Relaxed structures from a DFT study of these cases:
- Cu (Fm-3m)
- pseudomorphic Cu on bare TaC(100)

They can include metastable forms and reference structures, such as a clean host or a free molecule. Learned potentials proposed many of the starting structures, and made any amorphous part.

Whole layers (C8CuTa8), relaxed in r2SCAN+rVV10 with the first 4 atoms held:
17
Lattice="2.6203 -1.7468 0 1.7468 2.6203 0 0 0 37.6" pbc="T T F"
Ta 0 0 2
C 2.184 0.437 2
C 0 0 4.227
Ta 2.184 0.437 4.227
Ta 0 0 6.465
C 2.184 0.437 6.452
C 0 0 8.664
Ta 2.184 0.437 8.703
Ta 0 0 10.886
C 2.184 0.437 10.928
C 0 0 13.126
Ta 2.184 0.437 13.147
Ta 0 0 15.356
C 2.184 0.437 15.393
C 0 0 17.61
Ta 2.184 0.437 17.553
Cu 2.184 0.437 20.148

Whole layers (C8CuTa8), relaxed in r2SCAN+rVV10 with the first 4 atoms held:
17
Lattice="2.6203 -1.7468 0 1.7468 2.6203 0 0 0 37.6" pbc="T T F"
Ta 0 0 2
C 2.184 0.437 2
C 0 0 4.227
Ta 2.184 0.437 4.227
Ta 0.002 -0.001 6.454
C 2.185 0.436 6.454
C 0.003 -0.002 8.657
Ta 2.187 0.434 8.709
Ta 0.005 -0.003 10.885
C 2.189 0.433 10.92
C 0.006 -0.004 13.128
Ta 2.19 0.433 13.115
Ta 0.007 -0.005 15.348
C 2.191 0.432 15.376
Ta 2.192 0.431 17.527
C 0.008 -0.005 17.554
Cu 0.01 -0.007 19.457

Whole layers (C8CuTa8), relaxed in PBEsol with the first 4 atoms held:
17
Lattice="2.6203 -1.7468 0 1.7468 2.6203 0 0 0 37.6" pbc="T T F"
Ta 0 0 2
C 2.184 0.437 2
C 0 0 4.227
Ta 2.184 0.437 4.227
Ta 0 0 6.441
C 2.184 0.437 6.441
C 0 0 8.638
Ta 2.184 0.437 8.682
Ta 0 0 10.858
C 2.184 0.437 10.887
C 0 0 13.087
Ta 2.184 0.437 13.079
Ta 0 0 15.296
C 2.184 0.437 15.324
C 0 0 17.495
Ta 2.184 0.437 17.463
Cu 0 0 19.383

Whole layers (C8CuTa8), relaxed in rev-vdW-DF2 with the first 4 atoms held:
17
Lattice="2.6203 -1.7468 0 1.7468 2.6203 0 0 0 37.6" pbc="T T F"
Ta 0 0 2
C 2.184 0.437 2
C 0 0 4.227
Ta 2.184 0.437 4.227
Ta 0 0 6.46
C 2.184 0.437 6.461
C 0 0 8.671
Ta 2.184 0.437 8.719
Ta 0 0 10.906
C 2.184 0.437 10.94
Ta 2.184 0.437 13.146
C 0 0 13.153
Ta 0 0 15.378
C 2.184 0.437 15.407
C 0 0 17.603
Ta 2.184 0.437 17.559
Cu 0 0 19.527

Whole layers (C8CuTa8), relaxed in RPBE with the first 4 atoms held:
17
Lattice="2.6203 -1.7468 0 1.7468 2.6203 0 0 0 37.6" pbc="T T F"
Ta 0 0 2
C 2.184 0.437 2
C 0 0 4.227
Ta 2.184 0.437 4.227
Ta 0 0 6.485
C 2.184 0.437 6.488
C 0 0 8.717
Ta 2.184 0.437 8.77
Ta 0 0 10.973
C 2.184 0.437 11.011
C 0 0 13.245
Ta 2.184 0.437 13.238
Ta 0 0 15.493
C 2.184 0.437 15.52
C 0 0 17.747
Ta 2.184 0.437 17.692
Cu 0 0 19.704

Whole layers (C8Cu2Ta8), relaxed in r2SCAN+rVV10 with the first 4 atoms held:
18
Lattice="2.6203 -1.7468 0 1.7468 2.6203 0 0 0 37.6" pbc="T T F"
Ta 0 0 2
C 2.184 0.437 2
C 0 0 4.227
Ta 2.184 0.437 4.227
Ta 0 0 6.447
C 2.184 0.437 6.455
C 0 0 8.654
Ta 2.184 0.437 8.705
Ta 0 0 10.885
C 2.184 0.437 10.91
C 0 0 13.128
Ta 2.184 0.437 13.101
Ta 0 0 15.354
C 2.184 0.437 15.372
C 0 0 17.526
Ta 2.184 0.437 17.541
Cu 0 0 19.481
Cu 2.184 0.437 20.451

Whole layers (C8Cu2Ta8), relaxed in r2SCAN+rVV10 with the first 4 atoms held:
18
Lattice="2.6203 -1.7468 0 1.7468 2.6203 0 0 0 37.6" pbc="T T F"
Ta 0 0 2
C 2.184 0.437 2
C 0 0 4.227
Ta 2.184 0.437 4.227
Ta 2.62 -1.746 6.464
C 2.183 0.437 6.451
C 2.619 -1.746 8.662
Ta 2.182 0.438 8.704
Ta 2.618 -1.746 10.879
C 2.182 0.438 10.925
C 2.618 -1.745 13.131
Ta 2.181 0.438 13.147
Ta 2.617 -1.745 15.349
C 2.18 0.439 15.357
Ta 2.18 0.439 17.483
C 2.617 -1.744 17.688
Cu 3.49 -0.434 19.678
Cu 1.306 -0.871 20.568

Whole layers (C8Cu2Ta8), relaxed in PBEsol with the first 4 atoms held:
18
Lattice="2.6203 -1.7468 0 1.7468 2.6203 0 0 0 37.6" pbc="T T F"
Ta 0 0 2
C 2.184 0.437 2
C 0 0 4.227
Ta 2.184 0.437 4.227
Ta 0 0 6.436
C 2.184 0.437 6.442
C 0 0 8.635
Ta 2.184 0.437 8.678
Ta 0 0 10.857
C 2.184 0.437 10.878
C 0 0 13.087
Ta 2.184 0.437 13.067
Ta 0 0 15.3
C 2.184 0.437 15.32
C 0 0 17.468
Ta 2.184 0.437 17.477
Cu 0 0 19.406
Cu 2.184 0.437 20.379

Whole layers (C8Cu2Ta8), relaxed in rev-vdW-DF2 with the first 4 atoms held:
18
Lattice="2.6203 -1.7468 0 1.7468 2.6203 0 0 0 37.6" pbc="T T F"
Ta 0 0 2
C 2.184 0.437 2
C 0 0 4.227
Ta 2.184 0.437 4.227
Ta 0 0 6.454
C 2.184 0.437 6.461
C 0 0 8.668
Ta 2.184 0.437 8.715
Ta 0 0 10.905
C 2.184 0.437 10.929
Ta 2.184 0.437 13.133
C 0 0 13.152
Ta 0 0 15.381
C 2.184 0.437 15.403
C 0 0 17.575
Ta 2.184 0.437 17.567
Cu 0 0 19.54
Cu 2.184 0.437 20.559

Whole layers (C8Cu2Ta8), relaxed in RPBE with the first 4 atoms held:
18
Lattice="2.6203 -1.7468 0 1.7468 2.6203 0 0 0 37.6" pbc="T T F"
Ta 0 0 2
C 2.184 0.437 2
C 0 0 4.227
Ta 2.184 0.437 4.227
Ta 0 0 6.479
C 2.184 0.437 6.487
C 0 0 8.713
Ta 2.184 0.437 8.765
Ta 0 0 10.97
C 2.184 0.437 11.001
C 0 0 13.241
Ta 2.184 0.437 13.224
Ta 0 0 15.492
C 2.184 0.437 15.514
C 0 0 17.717
Ta 2.184 0.437 17.688
Cu 0 0 19.709
Cu 2.184 0.437 20.82

Whole layers (C8Cu3Ta8), relaxed in r2SCAN+rVV10 with the first 4 atoms held:
19
Lattice="2.6203 -1.7468 0 1.7468 2.6203 0 0 0 37.6" pbc="T T F"
Ta 0 0 2
C 2.184 0.437 2
C 0 0 4.227
Ta 2.184 0.437 4.227
Ta 0 0 6.441
C 2.184 0.437 6.454
C 0 0 8.651
Ta 2.183 0.437 8.703
Ta 2.62 -1.747 10.891
C 2.183 0.437 10.901
Ta 2.183 0.436 13.089
C 4.366 0.873 13.125
Ta 4.366 0.873 15.336
C 2.183 0.436 15.37
C 2.62 -1.747 17.514
Ta 2.183 0.437 17.545
Cu 4.365 0.872 19.441
Cu 2.183 0.436 20.651
Cu 2.62 -1.747 21.806

Whole layers (C8Cu3Ta8), relaxed in PBEsol with the first 4 atoms held:
19
Lattice="2.6203 -1.7468 0 1.7468 2.6203 0 0 0 37.6" pbc="T T F"
Ta 0 0 2
C 2.184 0.437 2
C 0 0 4.227
Ta 2.184 0.437 4.227
Ta 0 0 6.431
C 2.184 0.437 6.441
C 0 0 8.633
Ta 2.184 0.437 8.676
Ta 0 0 10.861
C 2.184 0.437 10.87
C 0 0 13.083
Ta 2.184 0.437 13.056
Ta 0 0 15.284
C 2.184 0.437 15.317
C 0 0 17.457
Ta 2.184 0.437 17.476
Cu 0 0 19.369
Cu 2.184 0.437 20.586
Cu 0 0 21.732

Whole layers (C8Cu3Ta8), relaxed in rev-vdW-DF2 with the first 4 atoms held:
19
Lattice="2.6203 -1.7468 0 1.7468 2.6203 0 0 0 37.6" pbc="T T F"
Ta 0 0 2
C 2.184 0.437 2
C 0 0 4.227
Ta 2.184 0.437 4.227
Ta 0 0 6.449
C 2.184 0.437 6.461
C 0 0 8.666
Ta 2.184 0.437 8.715
Ta 0 0 10.91
C 2.184 0.437 10.923
Ta 2.184 0.437 13.123
C 0 0 13.151
Ta 0 0 15.369
C 2.184 0.437 15.401
C 0 0 17.562
Ta 2.183 0.437 17.574
Cu 0 0 19.505
Cu 2.183 0.437 20.735
Cu 0 0 21.925

Whole layers (C8Cu3Ta8), relaxed in RPBE with the first 4 atoms held:
19
Lattice="2.6203 -1.7468 0 1.7468 2.6203 0 0 0 37.6" pbc="T T F"
Ta 0 0 2
C 2.184 0.437 2
C 0 0 4.227
Ta 2.184 0.437 4.227
Ta 0 0 6.476
C 2.184 0.437 6.487
C 0 0 8.712
Ta 2.183 0.437 8.765
Ta 0 0 10.976
C 2.183 0.437 10.996
C 2.62 -1.747 13.24
Ta 2.183 0.437 13.217
Ta 2.62 -1.747 15.483
C 2.183 0.437 15.512
C 2.62 -1.747 17.709
Ta 2.183 0.437 17.698
Cu 2.62 -1.747 19.683
Cu 2.183 0.437 20.976
Cu 2.62 -1.747 22.203
